Relaxed surfaces of Ag3Ge3Sn2P6 (I-43m)

Miller indices refer to the conventional cell with roughly a = 10.4 Å. A slab's termination, or an adsorbate's site, needn't be the most stable one. Unless it was free, the lattice is the bulk crystal's, which may come from another functional.

A (110) slab (24 Ag, 24 Ge, 48 P and 16 Sn atoms), relaxed in r2SCAN+rVV10:
112
Lattice="10.4908 0 0 0 14.8362 0 0 0 29.2362" pbc="T T F"
P 3.979 1.955 6.998
P 3.979 12.881 6.998
Sn 3.43 4.397 7.526
Sn 3.43 10.439 7.526
Ag 2.579 0 7.687
Ag 8.759 0 8.651
P 6.775 3.711 8.7
Ge 10.207 5.627 8.716
Ge 10.207 9.209 8.716
P 6.775 11.125 8.7
Ge 5.222 1.997 8.896
Ge 5.222 12.839 8.896
P 1.296 3.828 8.961
P 1.296 11.009 8.961
Ag 0.487 1.516 9.135
Ag 5.375 5.706 9.132
P 1.213 7.418 9.086
Ag 5.375 9.13 9.132
Ag 0.487 13.32 9.135
P 6.42 0 9.172
Sn 7.391 7.418 10.311
Sn 2.416 0 10.457
Ge 7.768 3.781 10.781
Ge 7.768 11.055 10.781
P 9.028 1.79 10.855
Ge 2.538 3.721 10.911
P 9.169 5.616 10.889
P 9.169 9.22 10.889
Ge 2.538 11.115 10.911
P 9.028 13.046 10.855
P 4.022 1.916 10.976
P 3.75 5.698 10.991
P 3.75 9.139 10.991
P 4.022 12.921 10.976
Sn 1.88 7.418 11.533
Sn 7.245 0 11.635
Ge 10.412 1.862 12.731
Ge 10.412 12.975 12.731
P 1.331 0 12.795
P 6.522 3.682 12.789
Ge 5.175 5.579 12.81
P 6.593 7.418 12.786
Ge 5.175 9.257 12.81
P 6.522 11.155 12.789
P 1.267 3.741 12.868
P 1.267 11.095 12.868
Ag 10.38 5.929 13.123
Ag 10.38 8.907 13.123
Ag 5.185 1.501 13.211
Ag 5.185 13.335 13.211
Ag 3.131 0 14.616
P 9.011 1.878 14.582
Sn 8.284 4.394 14.562
Ag 1.973 7.418 14.579
Ag 8.376 7.418 14.62
Sn 8.284 10.443 14.562
P 9.011 12.958 14.582
Ag 7.218 0 14.657
Sn 3.038 3.024 14.674
P 3.766 5.54 14.655
P 3.766 9.297 14.655
Sn 3.038 11.812 14.674
Ag 10.43 5.917 16.025
Ag 10.43 8.919 16.025
Ag 5.134 1.489 16.113
Ag 5.134 13.347 16.113
Ge 10.42 1.839 16.426
P 1.277 3.737 16.448
P 6.512 3.677 16.368
P 6.576 7.418 16.441
P 1.277 11.1 16.448
P 6.512 11.159 16.368
Ge 10.42 12.997 16.426
P 1.348 0 16.451
Ge 5.167 5.556 16.505
Ge 5.167 9.28 16.505
Sn 2 7.418 17.602
Sn 7.125 0 17.704
P 8.996 1.721 18.245
P 8.996 13.116 18.245
P 3.923 1.802 18.348
Ge 7.784 3.697 18.325
P 9.268 5.502 18.26
P 9.268 9.334 18.26
Ge 7.784 11.139 18.325
P 3.923 13.034 18.348
P 3.783 5.628 18.381
P 3.783 9.209 18.381
Ge 2.522 3.637 18.456
Ge 2.522 11.199 18.456
Sn 7.661 7.418 18.779
Sn 2.146 0 18.926
P 6.458 0 20.15
Ag 0.129 1.712 20.104
Ag 5.732 5.902 20.101
P 1.174 7.418 20.064
Ag 5.732 8.934 20.101
Ag 0.129 13.124 20.104
P 6.541 3.591 20.275
Ge 10.467 5.421 20.34
Ge 10.467 9.415 20.34
P 6.541 11.246 20.275
Ge 4.961 1.791 20.521
P 1.529 3.707 20.536
P 1.529 11.129 20.536
Ge 4.961 13.045 20.521
Ag 3.513 7.418 20.585
Ag 7.825 7.418 21.549
Sn 8.676 3.021 21.71
Sn 8.676 11.815 21.71
P 9.224 5.463 22.238
P 9.224 9.373 22.238
